Relaxed crystal structures

Ru2ZrPb (Fm-3m), relaxed in r2SCAN:
{"group": "Fm-3m", "cell": {"a": 6.513}, "sites": [["Ru", "8c", 0.25, 0.25, 0.25], ["Zr", "4a", 0, 0, 0], ["Pb", "4b", 0.5, 0.5, 0.5]]}
